Relaxed structures from a DFT study of the gas-phase reaction HfCpCl3 + Si(OSiH3)3 → HfCpCl2 + SiCl(OSiH3)3; second reactant: a molecular model of an E′ centre, surface modeled: silica

They can include metastable forms and fragments. Learned potentials proposed many of the starting structures.

A free molecule (5 C, 2 Cl, 5 H and 1 Hf atoms, doublet), relaxed in ωB97X-D3(BJ):
13
pbc="F F F"
Hf 1.343 0.273 0.49
C -0.535 -1.263 0.194
H -0.477 -2.281 0.577
C -1.083 -0.14 0.877
H -1.46 -0.138 1.9
C -1 0.982 0.024
H -1.302 1.999 0.276
C -0.399 0.57 -1.2
H -0.22 1.201 -2.07
C -0.137 -0.825 -1.101
H 0.327 -1.444 -1.87
Cl 3.31 -0.605 -0.463
Cl 1.635 1.671 2.367

The products' complex (5 C, 3 Cl, 14 H, 1 Hf, 3 O and 4 Si atoms, doublet), relaxed in ωB97X-D3(BJ):
30
pbc="F F F"
Hf -0.435 0.174 -1.68
C -1.499 -1.829 -2.609
H -0.846 -2.636 -2.943
C -1.984 -1.643 -1.283
H -1.841 -2.318 -0.44
C -2.755 -0.444 -1.286
H -3.251 0 -0.424
C -2.74 0.099 -2.6
H -3.218 1.027 -2.914
C -1.965 -0.759 -3.414
H -1.728 -0.603 -4.467
Cl 1.083 -2.493 0.684
Cl -0.907 2.39 -0.798
Cl 1.364 -0.121 -3.238
Si 3.189 -0.657 3.074
H 3.828 0.523 3.7
H 4.078 -1.24 2.041
H 2.86 -1.674 4.099
O 1.788 -0.134 2.362
Si 0.83 -0.533 1.129
O 1.296 0.384 -0.159
Si 2.333 1.726 -0.144
H 1.902 2.645 0.929
H 3.683 1.193 0.158
H 2.277 2.34 -1.479
O -0.707 -0.205 1.464
Si -1.488 0.964 2.359
H -0.642 2.173 2.465
H -2.779 1.252 1.702
H -1.723 0.398 3.71

The reactants' complex (5 C, 3 Cl, 14 H, 1 Hf, 3 O and 4 Si atoms, doublet), relaxed in ωB97X-D3(BJ):
30
pbc="F F F"
Hf 0.35 1.691 0.224
C -1.242 3.111 -0.994
H -1.525 4.048 -0.514
C -1.889 1.862 -0.835
H -2.768 1.665 -0.223
C -1.169 0.895 -1.588
H -1.443 -0.15 -1.715
C -0.079 1.555 -2.219
H 0.672 1.082 -2.852
C -0.122 2.921 -1.851
H 0.598 3.688 -2.136
Cl 2.431 0.586 -0.237
Cl -0.812 1.093 2.228
Cl 1.334 3.664 1.094
Si 2.132 -1.415 2.58
H 3.408 -1.794 1.93
H 1.932 -2.224 3.806
H 2.133 0.026 2.92
O 0.874 -1.771 1.569
Si 0 -1.228 0.331
O 0.457 -1.873 -1.08
Si 1.826 -2.272 -1.91
H 2.133 -1.209 -2.897
H 2.965 -2.471 -0.986
H 1.536 -3.535 -2.632
O -1.565 -1.586 0.504
Si -2.765 -1.579 1.636
H -3.584 -0.353 1.478
H -3.612 -2.767 1.365
H -2.207 -1.663 3.005

The products' complex (5 C, 3 Cl, 14 H, 1 Hf, 3 O and 4 Si atoms, doublet), relaxed in ωB97X-D3(BJ):
30
pbc="F F F"
Hf 0.204 -1.418 0.992
C 0.819 -2.813 -0.905
H 1.515 -2.392 -1.63
C 1.18 -3.574 0.24
H 2.195 -3.832 0.542
C -0.007 -3.902 0.935
H -0.07 -4.448 1.876
C -1.101 -3.344 0.225
H -2.147 -3.396 0.531
C -0.599 -2.663 -0.92
H -1.189 -2.173 -1.694
Cl 2.441 -0.465 0.991
Cl -1.06 -1.446 3.03
Cl -2.634 0.479 -0.845
Si 0.351 1.903 2.172
H 0.79 1.1 3.323
H -0.739 2.837 2.541
H 1.457 2.647 1.535
O -0.316 0.838 1.034
Si -0.763 1.182 -0.514
O -0.758 2.787 -0.66
Si -1.822 4.052 -0.559
H -2.848 3.753 0.468
H -1.041 5.249 -0.176
H -2.463 4.251 -1.88
O 0.299 0.51 -1.516
Si 1.774 0.972 -2.136
H 2.432 1.934 -1.225
H 1.516 1.62 -3.446
H 2.587 -0.246 -2.33
